Relaxed structures from a DFT study of a regular Si-Si bond near the interface of SiO2 on Si0.75Ge0.25(001) strained to Si

They can include metastable forms and reference structures, such as a clean host or a free molecule. Learned potentials proposed many of the starting structures, and made any amorphous part.

A reaction's end (Ge20H7O69Si113, charge +1), relaxed in r2SCAN:
209
Lattice="10.8886 0 0 0 10.8886 0 0.5327 0.1803 30.2467" pbc="T T T"
O 2.817 8.198 0.148
O 8.332 2.71 0.241
Si 4.403 4.117 0.632
Si 1.659 7.102 0.587
Si 3.937 9.32 0.625
Si 1.285 1.28 0.708
Si 7.453 7.377 0.75
Si 9.141 9.103 0.739
Si 7.252 1.568 0.753
Si 9.448 3.781 0.824
Si 2.814 5.418 1.84
Si 5.584 8.204 1.934
Si 2.831 0.041 1.965
Si 5.685 2.771 2.045
Si 8.325 5.525 1.956
Si 0.096 8.203 1.956
Si 8.292 10.851 2.085
Si 0.052 2.614 2.17
Si 4.206 6.777 3.249
Si 4.219 1.405 3.317
Si 1.505 4.074 3.312
Si 1.472 9.554 3.332
Si 7.004 4.152 3.385
Si 9.703 6.806 3.366
Si 6.854 9.552 3.399
Si 9.616 1.28 3.506
Si 2.873 8.174 4.642
Si 2.88 2.761 4.701
Ge 5.537 5.448 4.73
Si 8.3 8.188 4.7
Si 8.315 2.757 4.767
Ge 0.142 5.412 4.751
Ge 0.126 10.822 4.827
Ge 5.511 10.911 4.78
Ge 1.521 1.394 6.138
Si 4.195 4.08 6.144
Ge 1.539 6.836 6.118
Ge 6.946 6.839 6.133
Si 4.156 9.501 6.129
Ge 6.934 1.411 6.163
Si 9.664 4.059 6.168
Si 9.614 9.479 6.177
Si 11.017 2.723 7.545
Si 5.552 2.758 7.537
Si 2.873 5.448 7.527
Si 8.304 5.429 7.509
Si 5.545 8.193 7.515
Si 11.009 8.157 7.518
Si 2.845 10.873 7.52
Si 8.296 10.887 7.531
Si 4.187 1.383 8.855
Si 9.639 1.368 8.905
Si 1.517 4.069 8.877
Si 6.951 4.083 8.891
Si 4.207 6.83 8.9
Si 9.652 6.796 8.863
Si 1.483 9.512 8.88
Si 6.919 9.535 8.877
Ge 11.004 5.407 10.245
Si 8.295 8.163 10.205
Ge 5.526 10.909 10.25
Si 2.886 2.741 10.255
Si 8.301 2.742 10.283
Ge 5.573 5.438 10.282
Si 2.855 8.197 10.271
Ge 10.996 10.857 10.285
Si 9.594 9.469 11.634
Ge 1.537 1.371 11.66
Ge 6.884 1.411 11.691
Si 4.219 4.068 11.686
Si 9.66 4.073 11.68
Ge 1.511 6.781 11.66
Ge 6.979 6.833 11.685
Si 4.179 9.567 11.671
Si 11.055 2.741 13.017
Si 10.93 8.092 12.993
Si 5.566 8.236 12.997
Si 8.222 10.821 12.976
Si 2.908 5.427 13.064
Si 8.334 5.427 13.08
Si 2.869 10.907 13.112
Si 5.533 2.779 13.155
Si 9.595 1.335 14.198
Si 1.431 9.42 14.275
Si 1.565 4.044 14.415
Si 4.259 6.89 14.36
Si 6.89 9.527 14.44
Si 6.975 4.137 14.49
Si 9.659 6.772 14.493
Si 4.179 1.416 14.554
Si 10.896 10.781 15.47
Si 8.374 2.663 15.695
Si 2.8 8.164 15.697
Ge 11.093 5.385 15.827
Ge 5.739 5.72 15.826
Si 8.239 8.135 15.82
Ge 5.57 10.918 15.902
Si 3.013 2.942 15.966
O 1.036 0.84 16.32
Si 9.357 9.803 16.905
Si 10.073 3.599 17.01
Si 7.28 1.181 17.133
Si 4.201 4.577 17.092
Si 1.827 6.557 17.103
Si 3.932 9.633 17.092
Si 0.788 1.959 17.462
O 2.296 2.571 17.465
Ge 6.855 7.177 17.506
O 8.366 10.902 17.609
O 3.026 5.592 17.661
H 2.998 10.565 17.783
O 5.031 3.977 18.359
H 9.653 3.982 18.372
O 1.122 7.218 18.44
O 10.199 9.166 18.404
O 6.839 2.025 18.457
Si 5.298 8.598 18.623
H 10.735 9.924 18.732
O 11.18 1.092 18.77
Si 6.34 3.419 19.116
O 7.56 4.504 19.147
O 9.523 6.579 19.118
Si 10.695 7.662 19.21
Si 7.954 6.074 19.379
O 5.929 9.877 19.458
O 4.721 7.567 19.768
Si 10.934 1.268 20.374
O 5.881 3.124 20.619
O 9.352 1.216 20.748
O 11.06 8.208 20.665
O 0.721 2.652 20.797
O 4.652 0.82 21.021
O 7.77 6.352 20.976
Si 5.643 10.437 20.961
O 0.713 10.803 20.997
O 3.287 3.022 21.22
Si 4.56 7.698 21.383
Si 4.734 2.376 21.473
O 1.603 5.014 21.598
O 7.052 10.924 21.557
Si 1.804 3.395 21.749
Si 10.945 9.482 21.682
O 3.034 7.314 21.751
O 4.949 9.224 21.79
Si 8.595 0.293 21.868
O 9.362 9.749 21.881
O 5.524 6.68 22.172
Si 7.02 6.128 22.415
Si 2.333 6.099 22.561
O 7 4.569 22.867
O 5.215 2.556 23.006
O 0.803 9.178 23.055
O 1.492 2.842 23.228
O 8.736 1 23.296
O 3.471 5.263 23.342
O 7.694 6.993 23.601
O 1.32 6.695 23.659
Si 6.211 3.528 23.846
H 1.924 3.218 24.003
Si 0.658 8.056 24.221
O 10.002 7.762 24.474
O 7.206 2.587 24.697
Si 8.079 1.225 24.754
O 5.345 4.403 24.894
Si 3.909 5.132 24.888
Si 8.569 7.234 24.946
O 7.171 10.813 25.136
O 2.744 4.195 25.522
O 4.01 6.588 25.565
O 1.349 8.586 25.555
O 8.715 5.826 25.744
O 9.309 1.434 25.775
O 7.95 8.385 25.907
O 5.43 8.832 25.933
Si 6.867 9.57 26.148
H 2.804 10.596 26.057
O 0.749 2.696 26.371
Si 4.534 7.675 26.654
Si 2.139 9.446 26.68
Si 2.024 3.575 26.834
Si 10.153 2.248 26.883
O 9.355 3.625 27.212
Si 8.963 5.202 27.223
O 3.255 8.427 27.304
O 3.103 2.632 27.573
O 5.271 4.17 27.646
O 6.911 10.201 27.642
O 1.615 4.806 27.786
O 5.4 6.847 27.752
O 1.092 9.983 27.788
O 10.172 6.05 27.92
O 5.36 1.463 27.964
O 10.357 1.215 28.12
O 7.593 5.367 28.055
Si 4.555 2.835 28.248
Si 6.011 5.457 28.327
Si 6.145 0.252 28.716
Si 0.576 5.549 28.774
Si 11.017 10.785 28.812
O 9.905 9.76 29.406
O 1.382 6.749 29.496
O 5.098 10.212 29.533
H 7.702 7.326 29.561
O 7.219 0.954 29.69
O 4.41 3.13 29.836
O 10.919 4.468 29.835
O 5.756 5.378 29.932
H 2.336 2.398 29.956
O 0.95 0.342 30.126

A reaction's end (Ge20H7O69Si113, charge +1), relaxed in HSE06:
209
Lattice="10.8886 0 0 0 10.8886 0 0.5327 0.1803 30.2467" pbc="T T T"
O 2.833 8.195 0.176
O 8.335 2.717 0.273
Si 4.42 4.127 0.634
Si 1.675 7.1 0.605
Si 3.952 9.318 0.642
Si 1.295 1.275 0.713
Si 7.26 1.568 0.767
Si 7.472 7.381 0.78
Si 9.163 9.108 0.758
Si 9.452 3.782 0.853
Si 2.835 5.424 1.854
Si 2.834 0.035 1.976
Si 8.334 5.527 1.983
Si 0.111 8.202 1.971
Si 5.598 8.206 1.952
Si 5.691 2.773 2.051
Si 8.304 10.854 2.098
Si 0.064 2.608 2.18
Si 4.222 1.409 3.32
Si 1.518 4.074 3.314
Si 4.218 6.783 3.263
Si 1.483 9.553 3.345
Si 7.008 4.152 3.397
Si 9.713 6.812 3.379
Si 6.867 9.556 3.408
Si 9.625 1.283 3.518
Si 2.89 2.767 4.705
Ge 5.545 5.451 4.741
Si 2.885 8.178 4.652
Si 8.311 8.195 4.706
Ge 5.518 0.03 4.781
Si 8.324 2.763 4.774
Ge 0.156 5.414 4.754
Ge 0.136 10.824 4.835
Ge 1.53 1.403 6.141
Ge 1.549 6.84 6.123
Ge 6.956 6.846 6.138
Si 4.166 9.508 6.133
Ge 6.94 1.418 6.167
Si 4.201 4.086 6.151
Si 9.673 4.066 6.171
Si 9.622 9.484 6.184
Si 0.137 2.735 7.546
Si 5.558 2.767 7.54
Si 8.315 5.436 7.511
Si 2.882 5.455 7.532
Si 5.554 8.203 7.516
Si 11.014 8.16 7.52
Si 2.856 10.881 7.52
Si 8.307 10.896 7.531
Si 4.192 1.393 8.855
Si 9.645 1.385 8.902
Si 1.524 4.078 8.878
Si 6.958 4.092 8.888
Si 4.214 6.842 8.897
Si 9.659 6.8 8.867
Si 1.489 9.521 8.871
Si 6.934 9.543 8.872
Si 8.302 8.169 10.202
Ge 5.545 10.922 10.237
Si 2.894 2.756 10.253
Si 8.308 2.758 10.28
Ge 5.58 5.448 10.276
Ge 11.013 5.413 10.252
Si 2.858 8.21 10.26
Ge 11.004 10.87 10.271
Si 9.605 9.485 11.619
Si 4.192 9.578 11.645
Ge 1.538 1.385 11.652
Ge 6.89 1.43 11.686
Si 4.224 4.081 11.682
Si 9.657 4.085 11.689
Ge 1.522 6.796 11.659
Ge 6.982 6.843 11.682
Si 11.05 2.744 13.022
Si 10.939 8.119 12.982
Si 5.551 8.239 12.98
Si 8.215 10.815 12.956
Si 5.542 2.8 13.149
Si 2.915 5.439 13.06
Si 8.337 5.451 13.088
Si 2.912 10.941 13.08
Si 9.54 1.352 14.198
Si 1.516 9.414 14.225
Si 1.556 4.067 14.402
Si 4.265 6.895 14.365
Si 6.86 9.544 14.408
Si 6.972 4.157 14.492
Si 9.664 6.814 14.486
Si 4.188 1.45 14.555
Si 11.064 10.914 15.308
Si 8.362 2.684 15.707
Si 2.819 8.171 15.706
Ge 11.089 5.419 15.803
Ge 5.751 5.742 15.843
Si 8.206 8.178 15.768
Ge 5.564 10.922 15.888
Si 3.014 2.993 15.952
O 1.074 0.951 16.262
H 10.514 10.064 16.559
Si 10.07 3.64 16.98
Si 7.258 1.194 17.125
Si 4.176 4.629 17.099
Si 1.784 6.602 17.114
Si 3.962 9.623 17.105
Si 9.165 9.604 17.257
O 2.308 2.638 17.45
Si 0.799 2.034 17.454
Ge 6.915 7.152 17.528
O 8.367 10.949 17.629
O 2.997 5.643 17.651
H 3.026 10.552 17.792
H 9.617 4.005 18.331
O 6.751 2.031 18.418
O 4.99 4.014 18.361
O 1.029 7.28 18.388
O 9.813 8.902 18.548
Si 5.325 8.565 18.636
O 11.194 1.199 18.743
Si 6.279 3.413 19.117
O 7.524 4.459 19.154
O 9.592 6.35 19.236
Si 10.593 7.628 19.233
Si 8.002 5.994 19.419
O 5.933 9.853 19.462
O 4.744 7.535 19.769
Si 10.927 1.226 20.344
O 5.815 3.102 20.607
O 9.342 1.168 20.716
O 11.049 8.119 20.691
O 0.68 2.597 20.865
O 0.709 10.759 20.938
O 4.651 0.782 21.024
O 7.734 6.313 20.989
Si 5.643 10.405 20.969
O 3.245 2.955 21.258
Si 4.556 7.666 21.384
Si 4.701 2.334 21.484
O 1.586 4.963 21.635
Si 10.947 9.441 21.627
O 7.053 10.879 21.561
O 3.034 7.259 21.721
Si 8.603 0.253 21.849
Si 1.767 3.344 21.795
O 4.931 9.195 21.781
O 9.369 9.718 21.867
O 5.521 6.677 22.201
Si 7.009 6.106 22.436
Si 2.32 6.072 22.56
O 6.969 4.548 22.878
O 5.21 2.516 23.004
O 0.803 9.18 23.02
O 8.733 0.97 23.276
O 1.478 2.814 23.286
O 3.461 5.253 23.355
O 7.705 6.958 23.616
O 1.325 6.703 23.65
Si 6.194 3.493 23.845
H 1.902 3.222 24.045
Si 0.661 8.072 24.189
O 10.01 7.77 24.467
Si 8.094 1.211 24.735
O 7.204 2.559 24.681
O 5.318 4.347 24.899
Si 3.908 5.12 24.893
Si 8.589 7.23 24.947
O 7.198 10.804 25.153
O 2.728 4.22 25.548
O 1.352 8.612 25.521
O 4.054 6.575 25.56
O 9.328 1.453 25.744
O 8.753 5.832 25.758
O 7.96 8.376 25.907
O 5.446 8.829 25.954
H 2.816 10.601 26.07
Si 6.885 9.563 26.159
O 0.763 2.694 26.4
Si 4.546 7.665 26.653
Si 2.141 9.441 26.662
Si 10.158 2.243 26.874
Si 2.034 3.576 26.856
O 9.364 3.62 27.218
Si 8.983 5.199 27.231
O 3.251 8.409 27.278
O 3.127 2.639 27.577
O 5.308 4.16 27.662
O 6.919 10.199 27.654
O 1.627 4.785 27.833
O 5.399 6.838 27.763
O 1.094 9.965 27.781
O 10.191 6.035 27.942
O 5.369 1.46 27.997
O 10.346 1.189 28.096
O 7.611 5.382 28.055
Si 4.574 2.838 28.26
Si 6.03 5.458 28.332
Si 6.16 0.247 28.732
Si 0.587 5.542 28.802
Si 11.027 10.777 28.799
O 9.93 9.756 29.428
O 1.396 6.738 29.525
H 7.726 7.319 29.594
O 5.122 10.209 29.56
O 7.231 0.949 29.709
O 4.413 3.15 29.843
O 10.923 4.48 29.876
O 5.779 5.379 29.938
H 2.38 2.404 29.994
O 0.968 0.363 30.097

A reaction's end (Ge20H7O69Si113, charge +1), relaxed in HSE06:
209
Lattice="10.8886 0 0 0 10.8886 0 0.5327 0.1803 30.2467" pbc="T T T"
O 2.823 8.181 0.179
O 8.327 2.703 0.272
Si 4.402 4.116 0.642
Si 1.666 7.086 0.611
Si 1.287 1.257 0.72
Si 3.939 9.304 0.654
Si 7.249 1.558 0.772
Si 7.462 7.368 0.784
Si 9.149 9.096 0.763
Si 9.445 3.769 0.85
Si 2.824 5.412 1.864
Si 2.823 0.019 1.987
Si 8.327 5.513 1.983
Si 0.1 8.189 1.973
Si 5.588 8.193 1.957
Si 5.678 2.76 2.053
Si 8.292 10.842 2.102
Si 0.057 2.597 2.18
Si 4.215 1.394 3.326
Si 1.51 4.06 3.321
Si 4.211 6.769 3.27
Si 7 4.138 3.398
Si 9.705 6.796 3.382
Si 1.471 9.535 3.353
Si 6.858 9.542 3.414
Si 9.618 1.27 3.519
Si 2.883 2.751 4.711
Ge 5.539 5.436 4.745
Si 2.877 8.163 4.658
Si 8.304 8.179 4.709
Si 8.316 2.748 4.776
Ge 0.148 5.399 4.76
Ge 0.126 10.81 4.84
Ge 5.511 10.904 4.788
Ge 1.525 1.385 6.146
Ge 1.543 6.823 6.129
Ge 6.95 6.831 6.143
Si 4.159 9.492 6.139
Ge 6.937 1.401 6.171
Si 9.667 4.049 6.175
Si 4.196 4.069 6.155
Si 9.614 9.468 6.189
Si 5.556 2.751 7.543
Si 2.877 5.437 7.536
Si 8.31 5.421 7.515
Si 11.01 8.146 7.523
Si 5.548 8.186 7.522
Si 2.851 10.864 7.527
Si 8.299 10.877 7.539
Si 11.02 2.716 7.55
Si 4.192 1.375 8.858
Si 9.643 1.361 8.906
Si 1.521 4.059 8.882
Si 6.957 4.074 8.891
Si 4.209 6.824 8.902
Si 9.655 6.787 8.868
Si 1.484 9.504 8.878
Si 6.923 9.526 8.883
Si 8.301 8.156 10.206
Si 2.892 2.733 10.254
Si 8.307 2.737 10.279
Ge 5.58 5.432 10.279
Ge 11.01 5.4 10.25
Si 2.855 8.192 10.265
Ge 11 10.849 10.283
Ge 5.532 10.904 10.254
Si 9.601 9.463 11.634
Ge 1.545 1.362 11.658
Ge 6.898 1.407 11.691
Si 4.224 4.061 11.68
Si 9.662 4.063 11.68
Ge 1.516 6.782 11.662
Ge 6.982 6.827 11.684
Si 4.173 9.561 11.664
Si 11.055 2.726 13.012
Si 10.938 8.095 12.997
Si 5.56 8.233 12.98
Si 8.232 10.812 12.975
Si 5.544 2.778 13.145
Si 2.92 5.427 13.054
Si 8.342 5.422 13.075
Si 2.87 10.897 13.113
Si 9.621 1.308 14.207
Si 1.433 9.425 14.29
Si 1.562 4.048 14.389
Si 4.267 6.888 14.352
Si 6.883 9.517 14.416
Si 4.198 1.406 14.536
Si 6.981 4.136 14.482
Si 9.645 6.784 14.484
Si 10.859 10.725 15.512
Si 8.37 2.636 15.67
Si 2.807 8.152 15.69
Ge 11.108 5.409 15.801
Ge 5.764 5.739 15.818
Si 8.229 8.161 15.794
Si 3.051 2.97 15.909
Ge 5.583 10.906 15.892
O 0.99 0.779 16.411
Si 10.037 3.644 16.97
Si 9.38 9.72 17.005
Si 7.306 1.155 17.127
Si 4.218 4.597 17.067
Si 1.829 6.565 17.117
Si 3.954 9.611 17.081
Si 0.803 2.059 17.347
O 2.316 2.588 17.412
Ge 6.891 7.173 17.506
O 3.03 5.583 17.644
O 8.397 10.904 17.609
H 3.025 10.546 17.774
O 5.046 3.964 18.317
O 10.12 9.066 18.342
O 6.855 2.026 18.431
H 9.673 3.954 18.366
O 1.111 7.206 18.43
H 0.362 0.171 18.578
Si 5.32 8.587 18.62
O 0.336 1.119 18.802
Si 6.353 3.418 19.084
O 7.575 4.495 19.125
Si 10.649 7.727 19.129
O 9.56 6.521 19.157
Si 7.997 6.059 19.38
O 5.927 9.885 19.445
O 4.747 7.575 19.782
Si 10.922 1.314 20.494
O 5.878 3.127 20.582
O 11.056 8.226 20.613
O 0.737 2.707 20.747
O 9.348 1.289 20.803
Si 5.631 10.459 20.934
O 4.63 0.833 20.98
O 7.756 6.322 20.973
O 0.704 10.84 21.016
O 3.289 3.046 21.192
Si 4.732 2.385 21.435
Si 4.583 7.723 21.392
O 7.031 10.978 21.528
O 1.614 5.054 21.589
Si 10.913 9.472 21.622
Si 1.822 3.446 21.726
O 3.059 7.342 21.761
O 4.956 9.255 21.784
O 9.333 9.768 21.8
Si 8.568 0.301 21.869
O 5.547 6.726 22.203
Si 7.03 6.131 22.42
Si 2.335 6.14 22.559
O 6.968 4.576 22.88
O 5.205 2.552 22.968
O 0.738 9.197 23.018
O 1.472 2.854 23.179
O 8.721 0.949 23.318
O 3.449 5.282 23.349
O 1.312 6.737 23.641
O 7.745 6.973 23.598
Si 6.183 3.516 23.833
H 1.864 3.22 23.978
Si 0.651 8.098 24.204
O 10.016 7.786 24.532
O 7.18 2.567 24.669
Si 8.056 1.213 24.766
O 5.297 4.355 24.889
Si 3.884 5.121 24.891
Si 8.581 7.235 24.961
O 7.149 10.811 25.168
O 2.7 4.202 25.517
O 1.388 8.666 25.494
O 4.017 6.566 25.577
O 9.286 1.452 25.775
O 8.732 5.834 25.766
O 7.927 8.381 25.903
O 5.413 8.82 25.959
H 2.844 10.626 26.136
Si 6.848 9.56 26.169
O 0.74 2.681 26.385
Si 4.52 7.656 26.668
Si 2.145 9.459 26.685
Si 2.011 3.57 26.839
Si 10.14 2.242 26.892
O 9.355 3.625 27.225
Si 8.968 5.203 27.242
O 3.229 8.4 27.298
O 3.111 2.642 27.563
O 5.295 4.152 27.659
O 6.89 10.191 27.662
O 1.599 4.784 27.805
O 5.382 6.829 27.768
O 1.068 9.962 27.78
O 10.175 6.04 27.949
O 5.344 1.453 28.001
O 10.338 1.191 28.111
O 7.594 5.377 28.06
Si 4.553 2.835 28.261
Si 6.014 5.448 28.34
Si 6.136 0.243 28.743
Si 0.575 5.533 28.8
Si 11.009 10.77 28.811
O 9.91 9.749 29.431
O 1.395 6.718 29.525
H 7.714 7.31 29.598
O 5.101 10.204 29.569
O 7.214 0.947 29.709
O 4.387 3.15 29.84
O 10.912 4.46 29.863
O 5.763 5.368 29.943
H 2.371 2.374 29.988
O 0.955 0.343 30.108
